Relaxed surfaces of AlNi5Co4 (Cmmm)

Miller indices refer to the conventional cell with roughly a = 3.5 Å, b = 17.6 Å, c = 3.5 Å. A slab's termination, or an adsorbate's site, needn't be the most stable one. Unless it was free, the lattice is the bulk crystal's, which may come from another functional.

A (151) slab (6 Al, 24 Co and 30 Ni atoms, net moment 60.8 μB), relaxed in r2SCAN:
60
Lattice="4.9694 0 0 1.2611 10.7408 0 0 0 24.2019" pbc="T T F"
Al 2.487 1.43 6.963
Ni 4.971 1.426 7.082
Ni 1.238 3.6 7.084
Ni 3.739 3.604 7.087
Co 2.499 5.726 7.075
Co 4.969 5.707 7.084
Co 3.739 7.848 7.109
Co 1.26 7.892 7.112
Ni 2.492 10.004 7.067
Ni 5.001 10.003 7.066
Ni 2.483 0.012 9.049
Co 2.492 4.316 9.039
Co 1.257 6.436 9.023
Co 3.726 6.433 9.033
Ni 4.983 8.561 9.049
Al 4.966 0.002 9.081
Ni 1.25 2.177 9.084
Ni 3.72 2.176 9.085
Co 4.975 4.325 9.052
Ni 2.498 8.567 9.053
Ni 1.241 0.738 11.105
Ni 3.719 0.742 11.11
Co 2.483 2.864 11.099
Co 4.967 2.861 11.098
Co 1.245 4.986 11.083
Co 3.728 4.983 11.09
Ni 2.489 7.115 11.06
Ni 4.978 7.114 11.057
Ni 1.253 9.301 11.101
Al 3.74 9.308 11.094
Co 2.478 1.443 13.119
Co 4.965 1.447 13.112
Co 1.241 3.566 13.103
Co 3.726 3.569 13.104
Ni 2.482 5.692 13.097
Ni 4.974 5.688 13.092
Al 1.245 7.863 13.108
Ni 3.732 7.869 13.101
Ni 2.495 10.056 13.142
Ni 4.976 10.056 13.145
Co 3.718 2.104 15.149
Ni 2.473 4.253 15.118
Ni 4.973 4.254 15.117
Al 3.727 6.428 15.121
Ni 2.486 8.604 15.149
Co 1.232 2.114 15.162
Ni 1.24 6.418 15.152
Ni 4.971 8.61 15.153
Co 3.727 10.735 15.179
Co 6.228 10.737 15.169
Co 1.224 0.704 17.127
Co 3.724 0.722 17.118
Ni 2.485 2.83 17.118
Ni 4.953 2.826 17.115
Ni 3.722 5.004 17.119
Ni 2.492 7.167 17.135
Ni 4.953 7.167 17.136
Co 1.245 9.323 17.093
Co 3.724 9.278 17.09
Al 1.236 5 17.239

A (010) slab (2 Al, 8 Co and 10 Ni atoms, net moment 20 μB), relaxed in r2SCAN with the first 8 atoms held:
20
Lattice="3.5192 0 0 0 3.5086 0 0 0 29.7545" pbc="T T F"
Ni 1.76 0 12.189
Ni 0 1.754 12.192
Al 0 0 13.982
Ni 1.76 1.754 13.982
Ni 1.76 0 15.775
Ni 0 1.754 15.772
Co 0 0 17.5
Co 1.76 1.754 17.502
Ni 0 0 7.047
Ni 1.76 1.754 7.045
Co 1.76 0 8.701
Co 0 1.754 8.702
Co 0 0 10.468
Co 1.76 1.754 10.467
Co 1.76 0 19.227
Co 0 1.754 19.232
Ni 0 0 20.951
Ni 1.76 1.754 20.954
Al 1.76 0 22.728
Ni 0 1.754 22.686

A (131) slab (5 Al, 20 Co and 25 Ni atoms, net moment 50.8 μB), relaxed in r2SCAN:
50
Lattice="4.9694 0 0 -1.2311 9.5221 0 0 0 24.9851" pbc="T T F"
Co 0.005 5.121 7.182
Co 2.495 5.136 7.188
Ni 1.239 3.077 7.523
Ni 3.74 3.074 7.523
Al 2.485 0.95 7.853
Ni 0.002 0.971 7.976
Ni -0.003 8.389 8.382
Ni 2.509 8.39 8.384
Co 1.249 6.326 8.839
Co 3.737 6.36 8.826
Co 0.001 4.209 9.303
Co 2.49 4.192 9.285
Ni 1.248 2.117 9.775
Ni 3.721 2.114 9.774
Ni 1.25 9.514 10.185
Al 3.736 9.507 10.221
Ni 0.007 7.389 10.659
Ni 2.491 7.387 10.658
Co 1.244 5.313 11.106
Co 3.729 5.317 11.107
Co -0.003 3.233 11.588
Co 2.484 3.239 11.583
Ni 1.242 1.157 12.045
Ni 3.719 1.16 12.046
Al 1.246 8.55 12.493
Ni 3.731 8.55 12.493
Ni 0.005 6.417 12.939
Ni 2.481 6.42 12.94
Co 1.239 4.338 13.403
Co 3.727 4.344 13.397
Co -0.006 2.26 13.878
Co 2.48 2.264 13.879
Ni 1.233 0.19 14.327
Ni 3.716 0.188 14.326
Ni 1.242 7.585 14.8
Al 3.726 7.592 14.764
Ni 0.002 5.463 15.211
Ni 2.476 5.46 15.21
Co 1.233 3.385 15.7
Co 3.723 3.368 15.682
Co 2.474 1.251 16.146
Co -0.013 1.218 16.159
Ni -0.017 8.709 16.601
Ni 2.495 8.711 16.604
Ni 3.722 6.606 17.01
Al 1.239 6.627 17.132
Ni -0.017 4.503 17.462
Ni 2.484 4.5 17.463
Co 1.229 2.441 17.797
Co 3.718 2.456 17.803

A (001) slab (3 Al, 12 Co and 15 Ni atoms, net moment 30.5 μB), relaxed in r2SCAN with the first 10 atoms held:
30
Lattice="3.5192 0 0 -1.7596 8.7624 0 0 0 22.7916" pbc="T T F"
Al 0 0 10.519
Ni 1.76 1.793 10.519
Co 0 3.518 10.519
Co 1.76 5.245 10.519
Ni 0 6.969 10.519
Ni 1.76 0 12.273
Ni 0 1.79 12.273
Co 1.76 3.52 12.273
Co 0 5.242 12.273
Ni 1.76 6.972 12.273
Al 0 0 7.002
Ni 1.76 1.767 7.082
Co 0 3.499 7.052
Co 1.76 5.264 7.052
Ni 0 6.996 7.082
Co 1.76 3.526 8.749
Co 0 5.237 8.749
Ni 1.76 0 8.758
Ni 0 1.782 8.766
Ni 1.76 6.98 8.766
Al 0 0 13.996
Ni 1.76 1.785 14.035
Ni 0 6.977 14.035
Co 0 3.513 14.061
Co 1.76 5.249 14.061
Ni 1.76 0 15.729
Ni 0 1.743 15.725
Co 1.76 3.487 15.745
Co 0 5.275 15.745
Ni 1.76 7.02 15.725
